Relaxed point defects in GaAs (P63mc)

Each is one defect in a periodic cell, named by the atoms that it adds and removes. Nearby atoms may have rearranged, and its site needn't be the most stable one. Unless it was free, the lattice is the bulk crystal's, which may come from another functional.

One interstitial H atom (As24Ga24H, charge +1), loosely relaxed in r2SCAN:
49
Lattice="7.988 0 -6.5872 -3.994 6.9178 -6.5872 3.994 6.9178 6.5872" pbc="T T T"
Ga 4.026 4.634 -9.859
As 3.964 4.619 -7.404
As 1.992 8.084 -7.436
As 5.969 8.054 -7.387
H 6.718 1.91 -6.822
Ga 1.971 5.785 -6.58
Ga 0.015 9.221 -6.573
Ga 3.971 9.216 -6.578
Ga 7.94 9.221 -6.567
Ga 5.951 5.752 -6.535
Ga 5.968 12.596 -6.527
As 4.009 2.347 -4.124
As -1.977 5.793 -4.096
As 2.024 5.812 -4.119
As 6.011 5.79 -4.089
As 0.029 9.257 -4.111
As 4.012 9.262 -4.12
As 7.985 9.255 -4.112
As 6.017 12.707 -4.092
As 8.053 2.36 -4.042
Ga 2.029 1.182 -3.307
Ga 6.008 1.186 -3.318
Ga 4.01 4.649 -3.278
Ga 0.042 4.654 -3.306
Ga 8.027 4.682 -3.255
Ga -1.933 8.089 -3.25
Ga 2.03 8.113 -3.283
Ga 5.993 8.102 -3.278
Ga 4.01 11.559 -3.275
As 9.655 7.934 -0.886
As 2.033 1.109 -0.842
As 3.962 4.606 -0.82
As 7.955 4.604 -0.805
As -0.005 4.69 -0.838
As 1.955 8.108 -0.822
As 5.866 8.053 -0.818
As -0.02 11.524 -0.821
As 3.975 11.542 -0.814
Ga 5.953 5.749 0.02
Ga 2.003 5.819 0.011
Ga 3.92 9.244 0.024
Ga 7.788 9.25 0.021
Ga 1.97 12.648 0.04
Ga 0.425 2.551 0.165
As 2.027 5.81 2.471
As 6.01 5.793 2.477
As 4.019 9.262 2.492
Ga 4.019 4.646 3.304
Ga 2.016 8.123 3.251

One interstitial H atom (As24Ga24H, charge -1), relaxed in r2SCAN:
49
Lattice="7.988 0 -6.5872 -3.994 6.9178 -6.5872 3.994 6.9178 6.5872" pbc="T T T"
Ga 2.121 8.112 -9.92
Ga 5.928 8.096 -9.935
As 5.969 8.007 -7.458
As 3.967 4.542 -7.449
As 1.978 8.015 -7.442
Ga 1.972 5.707 -6.612
Ga 5.972 5.696 -6.646
Ga 3.975 9.116 -6.571
Ga -0.018 9.164 -6.594
Ga 7.956 9.166 -6.61
Ga 5.952 12.633 -6.572
Ga 7.961 2.237 -6.494
As 5.917 5.753 -4.201
As 4.029 2.258 -4.143
As 8.019 2.514 -4.063
As -1.989 5.764 -4.137
As 2.009 5.761 -4.143
As 0.01 9.186 -4.131
As 4.017 9.233 -4.119
As 8.015 9.192 -4.147
As 6.029 12.697 -4.116
Ga 2.021 1.151 -3.293
Ga 0.02 4.628 -3.305
Ga 3.989 4.561 -3.323
Ga 6.019 8.027 -3.313
Ga 2.033 8.07 -3.308
Ga 0.037 11.489 -3.306
Ga 4.026 11.543 -3.318
Ga 8.01 11.498 -3.325
Ga 8.011 5.293 -3.054
H 7.989 6.807 -2.392
As 3.986 4.553 -0.859
As 5.96 8.008 -0.852
As 3.967 11.481 -0.852
As 1.968 1.115 -0.83
As -0.009 4.535 -0.847
As 7.97 4.506 -0.759
As 1.981 8.027 -0.846
As 9.991 8.021 -0.844
As -0.033 11.481 -0.843
Ga 1.982 5.706 -0.047
Ga 5.981 5.702 0.008
Ga 7.968 9.144 -0.028
Ga 3.983 9.175 -0.011
Ga 1.969 12.632 -0.015
As 2.113 5.78 2.392
As 4.036 9.249 2.447
As 6.002 5.759 2.47
Ga 2.057 8.061 3.27

One interstitial H atom (As24Ga24H, atomic moments summing to 0.5 μB), loosely relaxed in r2SCAN:
49
Lattice="7.988 0 -6.5872 -3.994 6.9178 -6.5872 3.994 6.9178 6.5872" pbc="T T T"
Ga 4.028 4.654 -9.858
As 3.986 4.632 -7.395
As 1.994 8.063 -7.425
As 5.98 8.068 -7.379
H 6.859 1.704 -6.958
Ga -2.02 5.79 -6.56
Ga 1.98 5.774 -6.57
Ga 0.028 9.23 -6.57
Ga 3.962 9.185 -6.568
Ga 7.946 9.254 -6.581
Ga 5.99 5.765 -6.54
Ga 5.931 12.587 -6.546
As 4.021 2.351 -4.115
As -1.97 5.813 -4.098
As 2.032 5.81 -4.105
As 6.028 5.804 -4.083
As 0.039 9.269 -4.106
As 4.013 9.265 -4.108
As 7.98 9.278 -4.13
As 6.018 12.726 -4.1
As 8.068 2.373 -4.037
Ga 2.03 1.204 -3.269
Ga 6.039 1.206 -3.309
Ga 0.038 4.658 -3.281
Ga 4.03 4.651 -3.272
Ga 2.033 8.12 -3.266
Ga 6.007 8.115 -3.262
Ga 4.023 11.57 -3.265
Ga 8.032 4.675 -3.23
Ga -1.936 8.111 -3.242
As 9.468 7.805 -1.002
As 2.042 1.176 -0.811
As 3.98 4.621 -0.813
As 7.931 4.561 -0.784
As 0.017 4.678 -0.824
As 1.957 8.113 -0.808
As 5.87 8.092 -0.803
As -0.018 11.559 -0.827
As 3.971 11.552 -0.799
Ga 1.999 5.804 -0.009
Ga 5.966 5.782 0.024
Ga 3.916 9.256 0.047
Ga 7.832 9.258 0.027
Ga 0.229 2.469 0.133
As 2.023 5.784 2.442
As 6.023 5.816 2.487
As 3.998 9.261 2.517
Ga 1.973 8.083 3.232
Ga 4.029 4.663 3.299
